Relaxed structures: amorphous Si52La25Zr23 oxide

A learned potential made each cell by melting and quenching, and DFT then relaxed it at 0 K.

A cell of the glass, with its volume free (La8O64Si18Zr8), relaxed in r2SCAN+rVV10:
98
Lattice="10.9535 0 0 0 10.9535 0 0 0 10.9535" pbc="T T T"
O 3.717 1.259 0.145
Si 1.152 3.909 0.059
O 0.179 8.582 0.099
O 10.663 4.577 0.416
O 2.264 4.955 0.504
Si 2.217 1.011 0.583
O 7.476 10.646 0.583
O 1.304 2.39 0.69
Si 8.752 0.673 0.763
La 1.951 7.522 0.914
La 6.487 8.094 0.917
O 10.194 10.912 0.895
Zr 7.525 3.204 1.117
Zr 4.022 4.91 1.624
O 4.622 6.782 1.808
O 6.147 1.716 1.864
O 8.716 4.537 2.035
Si 10.251 4.947 1.953
O 6.171 4.457 2.094
O 2.067 0.401 2.153
O 8.665 1.547 2.168
O 3.392 9.005 2.183
O 10.639 6.492 2.379
O 3.776 3.03 2.502
O 0.289 3.981 2.786
Si 4.894 1.981 2.922
O 4.47 0.39 3.045
Si 3.165 10.375 2.952
O 2.387 5.778 3.118
La 0.08 1.676 3.205
O 7.091 6.709 3.216
O 0.788 8.786 3.392
Si 6.499 5.198 3.522
Si 10.689 7.592 3.607
O 6.947 9.272 3.556
O 9.213 8.172 3.842
La 3.905 7.393 4.108
La 7.287 0.615 4.201
O 5.063 5.315 4.238
Si 7.633 7.952 4.186
O 5.674 2.292 4.302
O 7.407 4.331 4.512
Zr 1.13 4.874 4.544
O 2.968 9.914 4.517
O 9.07 2.229 4.719
O 1.462 2.911 4.82
O 9.912 4.861 4.79
O 0.675 0.346 4.937
O 0.283 7.001 5.048
Si 8.782 3.753 5.172
Zr 1.097 9.362 5.56
O 7.55 7.437 5.718
O 5.178 8.715 5.687
O 2.741 5.418 5.759
O 3.738 1.376 6.002
La 4.673 3.659 6.156
O 6.256 0.276 6.36
Zr 1.754 1.538 6.355
O 2.44 7.92 6.394
Zr 4.176 10.333 6.352
O 8.531 3.947 6.768
La 9.539 6.325 6.805
O 10.4 9.632 6.767
O 2.167 10.505 6.919
O 0.303 4.47 7.008
Si 2.978 6.508 6.985
O 4.576 6.459 7.137
Zr 6.131 7.817 7.432
O 2.576 3.201 7.454
O 8.608 0.654 7.572
O 0.066 1.286 7.65
Si 7.094 10.927 7.737
Si 10.096 10.882 7.767
O 7.361 9.361 7.897
Si 1.571 4.344 7.996
O 4.539 9.416 8.141
O 5.607 3.863 8.198
O 7.548 6.518 8.212
O 2.2 5.829 8.259
La 9.521 3.094 8.608
O 6.312 0.656 8.966
O 9.624 5.483 9.036
O 10.15 10.363 9.302
O 1.002 3.697 9.406
Si 8.205 6.024 9.627
O 5.605 7.656 9.572
Si 4.381 8.737 9.63
Si 5.803 4.094 9.746
O 2.952 8.171 9.985
O 7.421 4.599 10.108
O 6.067 2.723 10.604
Si 0.056 10.093 10.646
O 1.469 10.919 10.557
O 8.701 1.956 10.684
O 4.767 4.894 10.662
Zr 5.668 0.683 10.831
O 4.948 9.748 10.807
O 8.159 7.011 10.871

A cell of the glass, with its volume free (La10O67Si18Zr8), relaxed in r2SCAN+rVV10:
103
Lattice="11.3202 0 0 0 11.3202 0 0 0 11.3202" pbc="T T T"
Si 9.315 6.752 0.195
O 8.303 5.49 0.272
O 10.842 6.239 0.334
La 7.317 9.673 0.451
O 8.435 2.481 0.577
O 1.96 4.884 0.738
Zr 10.142 1.251 1.03
Si 3.176 3.845 1.015
O 8.94 8.041 1.045
O 6.021 1.616 1.198
O 4.068 7.312 1.162
O 9.329 10.833 1.325
O 2.862 11.298 1.54
O 4.395 4.71 1.648
Zr 3.589 9.434 1.613
O 5.474 9.829 1.645
O 10.735 3.825 1.712
O 0.571 1.261 1.992
O 2.705 2.664 1.966
Zr 0.464 5.637 2.095
Si 2.164 1.156 2.316
Si 4.454 6.218 2.279
La 8.499 4.31 2.363
O 1.261 7.524 2.415
O 6.015 6.379 2.692
Si 5.964 1.652 2.837
La 10.106 8.95 2.991
O 9.423 1.948 3.141
O 10.127 6.247 3.178
O 7.114 0.607 3.398
O 6.485 3.118 3.373
O 4.616 1.144 3.488
O 3.4 6.359 3.516
O 7.802 8.146 3.548
O 3.196 8.951 3.524
Si 2.301 7.606 3.698
O 0.324 10.361 3.827
Si 6.949 6.84 3.943
O 2.115 1.202 3.952
O 0.951 4.964 3.969
La 0.245 2.746 4.056
Si 8.523 1.057 4.176
O 7.58 5.416 4.445
O 9.011 10.881 4.514
O 1.331 7.548 4.993
La 6.843 9.856 4.983
O 6.008 7.486 5.128
Zr 11.024 6.072 5.188
Zr 3.687 0.692 5.29
Si 0.595 10.973 5.26
O 8.109 2.068 5.424
Zr 6.554 3.742 5.444
O 9.894 7.919 5.489
O 10.143 4.21 5.565
O 0.07 1.139 5.745
O 2.115 10.705 5.829
O 4.974 10.681 5.793
O 4.78 2.601 5.9
O 5.436 5.187 6.224
Si 5.249 6.761 6.406
O 3.753 7.207 6.455
O 11.159 10.079 6.472
Si 9.897 9.062 6.626
O 8.489 9.831 6.905
O 2.746 4.155 6.985
O 0.658 5.805 6.965
O 2.817 1.554 7.081
Si 3.733 2.886 7.146
La 2.239 8.635 7.106
Zr 9.395 3.2 7.219
O 7.531 3.955 7.192
O 6.18 7.332 7.677
Si 1.361 4.591 7.752
O 0.307 3.294 7.865
O 9.284 1.267 7.98
O 10.357 8.369 8.028
La 0.57 0.899 8.207
O 6.264 10.002 8.415
O 4.606 2.863 8.503
Zr 7.935 11.137 8.51
Si 5.726 8.513 8.829
O 9.367 4.298 8.932
O 4.129 8.422 8.923
O 1.576 10.37 9.048
La 7.391 5.557 9.208
O 1.522 7.776 9.191
O 1.708 4.923 9.296
Si 9.946 8.642 9.551
O 5.044 5.203 9.67
O 8.9 9.88 9.664
Si 4.882 3.619 9.888
O 9.221 7.23 9.928
Si 1.371 9.14 10.072
O 6.498 7.985 10.155
O 7.249 0.63 10.345
La 3.206 6.676 10.309
O 6.379 3.155 10.39
La 11.113 4.02 10.436
O 10.995 1.664 10.541
O 11.122 9.086 10.567
O 3.722 3.218 10.936
Si 7.037 1.942 11.28
O 2.406 8.993 11.283

A cell of the glass, with its volume free (La8O64Si18Zr8), relaxed in r2SCAN+rVV10:
98
Lattice="11.2299 0 0 0 11.2299 0 0 0 11.2299" pbc="T T T"
O 10.456 5.143 0.204
Si 2.15 0.087 0.336
La 7.977 4.987 0.356
O 10.376 7.841 0.407
O 4.196 6.405 0.571
Si 10.619 0.731 0.759
O 9.854 10.595 0.89
O 6.091 3.71 1.086
Si 10.777 6.437 1.147
O 0.996 0.896 1.257
Si 4.952 10.474 1.285
O 3.364 10.839 1.285
O 3.638 2.972 1.417
La 1.415 3.504 1.386
La 8.304 8.982 1.432
O 9.86 1.998 1.478
O 5.437 8.996 1.783
O 6.989 6.417 1.861
O 0.9 6.081 1.991
Si 4.919 3.561 2.208
Zr 5.1 7.006 2.165
O 5.597 0.32 2.325
O 9.736 6.442 2.485
O 8.39 3.921 2.579
Si 9.514 2.773 2.874
O 4.597 5.019 2.954
O 10.895 3.551 3.238
O 8.346 10.181 3.237
O 5.384 2.621 3.458
O 1.963 4.251 3.538
Zr 8.109 5.67 3.69
Si 5.387 1.009 3.794
Zr 0.239 5.486 3.879
O 3.969 7.365 3.935
O 9.126 1.842 4.13
O 7.365 7.558 4.05
O 4.048 0.674 4.638
Zr 3.258 5.164 4.623
O 6.573 0.627 4.83
O 9.635 5.259 4.934
Zr 8.537 11.106 4.891
O 6.629 4.982 4.986
O 1.636 6.268 5.004
Si 4.127 7.998 5.416
Si 7.109 8.18 5.502
O 10.566 10.98 5.526
O 5.569 8.703 5.619
O 1.013 1.761 5.843
O 3.172 3.534 5.968
O 8.188 9.247 5.991
O 2.987 8.883 6.087
La 9.797 2.982 6.234
O 4.113 6.558 6.26
Si 0.397 0.365 6.528
Si 6.774 5.307 6.538
Si 1.785 3.003 6.628
O 7.244 6.905 6.626
O 8.316 1.02 6.755
La 4.394 1.149 6.766
O 0.662 4.128 6.798
O 1.63 10.742 7.108
O 7.868 4.269 7.155
Si 2.687 9.579 7.548
O 5.551 5.054 7.577
O 10.816 1.003 7.828
Si 4.397 6.164 7.837
Si 7.488 0.534 8.049
O 2.237 2.215 8.006
O 4.062 10.31 8.043
O 7.009 10.209 8.179
O 6.139 1.393 8.273
La 8.576 8.179 8.428
O 9.844 3.714 8.539
O 3.08 5.728 8.635
O 2.07 8.574 8.647
Si 8.366 4.314 8.741
O 10.692 7.388 8.668
O 4.944 7.46 8.666
La 0.389 5.276 9.02
O 10.221 10.017 9.147
Si 10.096 0.412 9.182
O 8.517 0.798 9.304
O 8.356 5.844 9.258
O 4.176 3.025 9.423
Si 2.667 2.546 9.575
Zr 5.581 9.412 9.551
O 7.486 3.503 9.821
Zr 0.36 8.628 10.013
O 1.626 3.578 10.233
Zr 3.292 7.196 10.216
O 7.201 8.516 10.331
O 2.713 1.14 10.441
O 10.802 1.161 10.421
La 5.757 2.085 10.612
O 1.371 6.913 10.616
O 4.009 8.95 10.662
O 1.363 10.102 10.914
O 5.687 10.885 11.086

A cell of the glass, with its volume free (La8O64Si18Zr8), relaxed in r2SCAN+rVV10:
98
Lattice="11.0661 0 0 0 11.0661 0 0 0 11.0661" pbc="T T T"
O 2.204 4.583 0.251
Si 10.125 9.293 0.37
O 7.715 4.069 0.545
O 4.426 1.047 0.691
O 6.992 1.067 0.678
O 8.64 9.856 0.703
La 1.829 0.346 0.864
O 6.738 7.473 0.854
O 2.564 8.697 0.899
La 0.905 6.38 1.096
Si 5.715 1.374 1.681
Zr 3.572 4.027 1.654
O 9.748 6.115 1.812
O 10.972 9.322 1.774
O 2.503 2.28 1.947
O 5.847 3.006 2.07
Si 7.434 3.684 2.084
O 4.174 5.753 2.459
Si 2.966 8.867 2.49
O 8.296 2.478 2.688
O 0.095 0.7 2.815
O 1.783 4.757 2.849
O 4.533 8.98 2.781
O 5.695 0.499 2.979
O 7.676 5.034 3.024
O 2.32 10.256 3.006
Si 10.655 10.224 3.109
La 6.035 7.192 3.179
Si 9.052 6.069 3.267
O 2.265 7.631 3.295
O 9.098 10.563 3.396
O 8.307 7.434 3.713
La 1.582 2.264 4.011
Zr 9.334 1.523 4.066
O 3.883 3.743 4.154
Zr 2.845 5.66 4.263
O 10.467 3.099 4.448
O 10.168 5.781 4.377
O 11.042 9.311 4.392
Zr 4.939 10.426 4.461
O 6.398 9.141 4.646
O 3.704 1.275 4.911
O 4.591 6.559 5.137
Si 4.467 2.68 5.238
O 6.066 2.542 5.326
Zr 1.704 8.728 5.263
La 8.565 9.235 5.35
O 8.031 0.798 5.427
O 10.912 0.804 5.589
O 1.755 6.767 5.622
O 3.418 9.696 5.635
O 1.679 4.112 5.752
Zr 10.409 4.597 5.99
O 8.417 4.547 6.201
Si 6.775 1.377 6.283
O 5.622 0.203 6.374
O 3.91 3.121 6.748
Si 4.857 6.537 6.752
Si 0.057 1.492 7.019
O 5.942 5.338 7.016
O 1.748 1.779 7.147
Si 2.332 3.375 7.054
O 7.956 6.97 7.107
O 1.346 8.753 7.211
O 10.566 2.957 7.341
Si 7.555 5.36 7.259
O 5.519 7.952 7.292
O 10.951 5.889 7.45
O 7.748 9.516 7.512
O 7.262 2.01 7.647
O 3.504 6.289 7.552
La 3.592 11.055 7.674
Zr 1.569 6.83 7.811
Si 7.052 8.145 7.835
O 10.681 0.466 8.204
O 1.99 4.189 8.389
O 7.799 4.87 8.792
O 4.856 1.416 9.134
O 7.037 7.703 9.421
La 6.881 2.87 9.589
Si 10.196 0.681 9.721
O 2.937 10.023 9.746
O 2.025 7.408 9.812
O 8.555 0.562 9.878
Zr 0.982 3.633 10.036
O 2.45 1.891 10.186
Si 4.05 1.988 10.397
O 10.801 1.997 10.416
O 4.573 8.007 10.404
Si 3.04 8.538 10.359
O 10.822 5.064 10.499
O 6.374 9.906 10.58
O 10.85 10.493 10.571
La 8.665 6.082 10.687
Si 6.137 8.275 10.679
O 4.613 3.438 10.835
O 10.255 7.872 10.783
Si 7.626 10.837 10.991

A cell of the glass, with its volume free (La10O67Si18Zr8), relaxed in r2SCAN+rVV10:
103
Lattice="11.2263 0 0 0 11.2263 0 0 0 11.2263" pbc="T T T"
Si 7.198 6.083 0.004
O 8.543 5.343 0.45
Zr 10.727 5.403 0.611
O 10.563 7.418 0.624
O 6.361 2.894 0.823
O 5.467 9.512 0.786
O 11.137 10.024 0.796
O 5.964 5.578 0.932
O 2.271 8.162 0.871
La 5.566 0.648 1.117
O 10.178 3.224 1.211
O 2.889 11.083 1.171
O 1.407 5.16 1.283
Si 10.435 8.732 1.543
La 0.284 1.096 1.621
O 8.825 9.207 1.685
O 4.134 3.911 1.922
O 7.762 0.612 2.041
Zr 6.071 4.106 2.425
La 3.731 8.896 2.389
Si 8.516 10.527 2.569
O 1.714 2.653 2.742
Si 9.764 3.619 2.715
Zr 2.487 4.692 2.823
O 10.112 5.193 2.841
O 8.14 3.553 3.007
O 10.994 8.581 3.068
O 9.984 11.063 3.125
O 3.707 6.394 3.331
O 5.035 10.904 3.268
O 10.482 2.522 3.701
O 6.253 5.603 3.939
O 5.726 2.732 4.11
O 7.889 10.177 4.054
O 5.483 8.127 4.231
Si 4.995 6.59 4.323
La 8.074 1.587 4.484
O 1.043 4.762 4.452
Zr 1.251 2.451 4.648
O 2.99 10.005 4.596
O 3.188 3.632 4.689
La 8.742 5.666 4.7
Zr 10.163 9.509 4.677
Si 4.337 10.988 4.689
O 1.007 0.454 4.909
O 8.901 7.905 4.905
O 3.715 1.239 5.008
Si 4.435 2.723 5.109
Si 1.743 10.418 5.629
O 8.977 3.438 5.69
O 0.696 9.199 5.746
O 9.484 0.261 5.765
La 7.036 8.978 5.845
O 4.548 6.283 5.863
Si 0.695 4.901 6.025
O 5.218 10.523 5.969
O 10.593 5.781 6.258
O 0.673 3.319 6.507
O 4.762 3.004 6.672
O 7.151 2.201 6.905
O 9.564 9.308 6.92
O 1.788 5.638 7.007
O 2.463 10.813 7.028
Si 8.299 3.382 7.139
O 7.573 4.862 7.221
Si 9.421 10.902 7.258
Si 4.705 6.875 7.353
O 4.079 8.352 7.535
O 6.331 7.06 7.6
Si 5.731 2.269 7.767
La 10.899 7.543 7.905
Zr 4.164 10.373 7.927
O 7.862 10.967 7.854
O 5.11 0.834 8.125
O 10.563 0.319 8.187
Si 7.471 6.076 8.31
O 9.159 3.021 8.43
O 4.078 5.76 8.358
O 8.823 6.876 8.445
Si 2.47 5.414 8.476
La 0.309 2.669 8.958
O 6.009 3.091 9.103
O 2.417 3.96 9.145
O 1.776 6.594 9.352
O 0.769 9.122 9.357
O 6.24 9.582 9.404
Si 7.567 10.606 9.453
O 6.863 5.495 9.707
O 3.327 10.346 9.847
O 8.947 9.861 9.881
O 10.852 4.51 10.098
Zr 10.785 10.629 10.078
Zr 2.477 8.301 10.247
O 4.492 7.787 10.275
O 7.185 0.617 10.389
O 1.36 0.8 10.407
La 4.5 3.921 10.613
La 8.348 2.743 10.711
Si 5.803 8.608 10.715
O 10.168 1.242 10.778
O 3.903 1.623 10.767
Si 2.864 0.379 10.861
O 7.104 7.687 11.046

A cell of the glass, with its volume free (La8O64Si18Zr8), relaxed in r2SCAN+rVV10:
98
Lattice="11.0943 0 0 0 11.0943 0 0 0 11.0943" pbc="T T T"
Zr 8.402 0.554 0.037
O 0.22 4.548 0.092
O 9.151 5.689 0.43
O 4.913 2.971 0.639
Si 10.753 6.025 0.599
La 3.6 8.624 0.71
Si 3.713 1.842 0.779
O 7.718 9.987 0.847
Si 6.529 2.985 0.932
O 6.962 1.475 1.035
O 1.64 10.219 1.028
O 4.148 0.376 1.262
O 4.224 6.131 1.289
O 7.369 7.451 1.377
O 9.9 0.799 1.684
Si 7.04 8.962 1.828
O 2.81 2.67 1.919
O 5.453 9.218 2.034
O 10.785 6.486 2.126
O 6.788 3.935 2.245
O 2.13 5.338 2.374
Si 1.487 10.124 2.629
Si 3.647 5.725 2.783
Zr 8.617 6.642 2.879
O 0.172 9.26 2.975
O 2.914 9.437 3.143
Si 9.553 1.216 3.21
Zr 4.702 10.862 3.213
O 8.313 2.214 3.307
O 7.835 8.923 3.309
O 1.552 0.442 3.431
O 9.1 4.673 3.377
Si 3.363 2.899 3.454
O 4.182 4.316 3.534
O 6.588 0.044 3.619
Si 7.785 3.711 3.588
O 4.258 1.634 3.831
O 7.039 6.235 3.869
O 4.001 6.848 3.873
O 10.738 2.005 4.042
La 0.397 5.168 4.056
O 9.152 11.043 4.171
O 9.84 7.306 4.341
Si 7.765 10.252 4.281
O 2.009 2.881 4.38
Si 11.02 8.401 4.351
Si 1.089 1.498 4.587
O 1.284 7.517 4.552
O 4.786 9.597 4.989
O 7.087 3.715 5.05
Zr 3.055 8.278 5.182
La 5.666 5.775 5.522
O 10.868 9.433 5.532
O 1.996 5.304 5.832
O 7.261 9.935 5.817
O 1.258 1.004 6.096
O 10.568 4.439 6.233
Si 5.688 10.25 6.204
O 5.381 0.734 6.267
O 2.475 9.643 6.535
O 3.902 7.189 6.637
O 8.731 6.33 6.952
La 6.896 2.308 7.095
O 5.302 4.138 7.14
Si 9.485 4.929 7.336
Zr 0.515 10.041 7.257
Zr 1.317 4.677 7.424
La 3.264 0.857 7.633
O 6.329 7.207 7.605
O 9.752 10.803 7.558
O 5.145 9.764 7.667
O 2.815 3.396 8.038
O 8.517 3.78 7.982
Si 7.883 7.162 8.127
O 0.409 8.263 8.292
Si 4.426 3.705 8.435
Zr 4.537 8.011 8.361
O 8.388 8.669 8.475
O 10.52 5.064 8.627
O 5.03 2.209 8.688
O 1.472 0.072 8.754
Si 8.885 10.212 8.771
O 1.9 5.995 8.863
O 7.693 0.183 9.177
Si 1.298 7.451 9.343
O 7.951 6.133 9.361
O 4.456 4.824 9.609
O 2.708 8.279 9.598
Zr 9.251 4.135 10.092
O 9.843 10.364 10.128
O 5.222 7.925 10.255
O 9.663 2.224 10.416
O 2.708 2.025 10.624
La 0.573 0.718 10.737
O 7.275 3.736 10.78
O 0.577 7.114 10.806
La 6.328 5.99 10.973
La 2.569 4.576 11.092
